Relaxed surfaces of CHf2Mg4 (P-3m1)

Miller indices refer to the conventional cell with roughly a = 3.2 Å, c = 15.3 Å. A slab's termination, or an adsorbate's site, needn't be the most stable one. Unless it was free, the lattice is the bulk crystal's, which may come from another functional.

A (0001) slab (CHf2Mg4), relaxed in RPBE:
7
Lattice="3.3076 0 0 -1.6538 2.8645 0 0 0 27.9014" pbc="T T F"
Mg 1.654 0.955 7.426
Mg 0 1.91 10.049
Hf 1.654 0.955 12.7
C 0 0 13.951
Hf 0 1.91 15.202
Mg 1.654 0.955 17.853
Mg 0 1.91 20.476

A (0001) slab with H added as an adsorbate (C4HHf8Mg16), relaxed in RPBE with the first 16 atoms held:
29
Lattice="6.6152 0 0 -3.3076 5.729 0 0 0 27.9014" pbc="T T F"
Mg 1.654 0.955 6.176
Mg 4.961 0.955 6.176
Mg 0 3.819 6.176
Mg 3.308 3.819 6.176
Mg 0 1.91 8.799
Mg 3.308 1.91 8.799
Mg -1.654 4.774 8.799
Mg 1.654 4.774 8.799
Hf 1.654 0.955 11.45
Hf 4.961 0.955 11.45
Hf 0 3.819 11.45
Hf 3.308 3.819 11.45
C 0 0 12.701
C 3.308 0 12.701
C -1.654 2.864 12.701
C 1.654 2.864 12.701
Hf 0 1.91 13.942
Hf 3.308 1.91 13.942
Hf 1.654 4.774 13.942
Hf -1.654 4.774 13.956
Mg 1.654 0.978 16.581
Mg 4.961 0.955 16.584
Mg 0.02 3.808 16.581
Mg 3.287 3.808 16.581
Mg -1.654 4.774 19.088
Mg 0.029 1.927 19.219
Mg 3.278 1.927 19.219
Mg 1.654 4.74 19.219
H 1.654 2.864 20.048

A (0001) slab with H added as an adsorbate (C4HHf8Mg16), relaxed in RPBE with the first 16 atoms held:
29
Lattice="6.6152 0 0 -3.3076 5.729 0 0 0 27.9014" pbc="T T F"
Mg 1.654 0.955 6.176
Mg 4.961 0.955 6.176
Mg 0 3.819 6.176
Mg 3.308 3.819 6.176
Mg 0 1.91 8.799
Mg 3.308 1.91 8.799
Mg -1.654 4.774 8.799
Mg 1.654 4.774 8.799
Hf 1.654 0.955 11.45
Hf 4.961 0.955 11.45
Hf 0 3.819 11.45
Hf 3.308 3.819 11.45
C 0 0 12.701
C 3.308 0 12.701
C -1.654 2.864 12.701
C 1.654 2.864 12.701
Hf 0 1.909 13.942
Hf 3.307 1.909 13.943
Hf -1.654 4.775 13.942
Hf 1.654 4.774 13.95
Mg 4.963 0.949 16.597
Mg 1.651 0.953 16.558
Mg 0.002 3.821 16.598
Mg 3.304 3.823 16.597
Mg -0.017 1.917 19.216
Mg 3.321 1.917 19.211
Mg -1.656 4.756 19.216
Mg 1.653 4.774 19.155
H 1.656 0.956 19.922

A (0001) slab with N added as an adsorbate (C4Hf8Mg16N), relaxed in RPBE with the first 16 atoms held:
29
Lattice="6.6152 0 0 -3.3076 5.729 0 0 0 27.9014" pbc="T T F"
Mg 1.654 0.955 6.176
Mg 4.961 0.955 6.176
Mg 0 3.819 6.176
Mg 3.308 3.819 6.176
Mg 0 1.91 8.799
Mg 3.308 1.91 8.799
Mg -1.654 4.774 8.799
Mg 1.654 4.774 8.799
Hf 1.654 0.955 11.45
Hf 4.961 0.955 11.45
Hf 0 3.819 11.45
Hf 3.308 3.819 11.45
C 0 0 12.701
C 3.308 0 12.701
C -1.654 2.864 12.701
C 1.654 2.864 12.701
Hf -0.001 1.91 13.952
Hf 3.309 1.91 13.952
Hf -1.654 4.773 13.952
Hf 1.654 4.774 13.951
Mg 4.961 0.962 16.54
Mg -0.006 3.816 16.539
Mg 3.314 3.815 16.54
Mg 1.654 0.955 16.756
N 1.652 0.954 18.846
Mg 1.653 4.773 19.103
Mg -0.057 1.941 19.244
Mg 3.362 1.941 19.243
Mg -1.655 4.709 19.244

A (0001) slab with N added as an adsorbate (C4Hf8Mg16N), relaxed in RPBE with the first 16 atoms held:
29
Lattice="6.6152 0 0 -3.3076 5.729 0 0 0 27.9014" pbc="T T F"
Mg 1.654 0.955 6.176
Mg 4.961 0.955 6.176
Mg 0 3.819 6.176
Mg 3.308 3.819 6.176
Mg 0 1.91 8.799
Mg 3.308 1.91 8.799
Mg -1.654 4.774 8.799
Mg 1.654 4.774 8.799
Hf 1.654 0.955 11.45
Hf 4.961 0.955 11.45
Hf 0 3.819 11.45
Hf 3.308 3.819 11.45
C 0 0 12.701
C 3.308 0 12.701
C -1.654 2.864 12.701
C 1.654 2.864 12.701
Hf 0.004 1.912 13.933
Hf 3.303 1.912 13.933
Hf 1.654 4.769 13.933
Hf -1.654 4.774 13.983
Mg 4.961 0.955 16.506
Mg 1.654 1.046 16.67
Mg 0.079 3.774 16.67
Mg 3.228 3.774 16.67
N 1.654 2.864 18.064
Mg 0.026 1.925 19.163
Mg 3.282 1.925 19.163
Mg 1.654 4.744 19.163
Mg -1.654 4.774 19.405
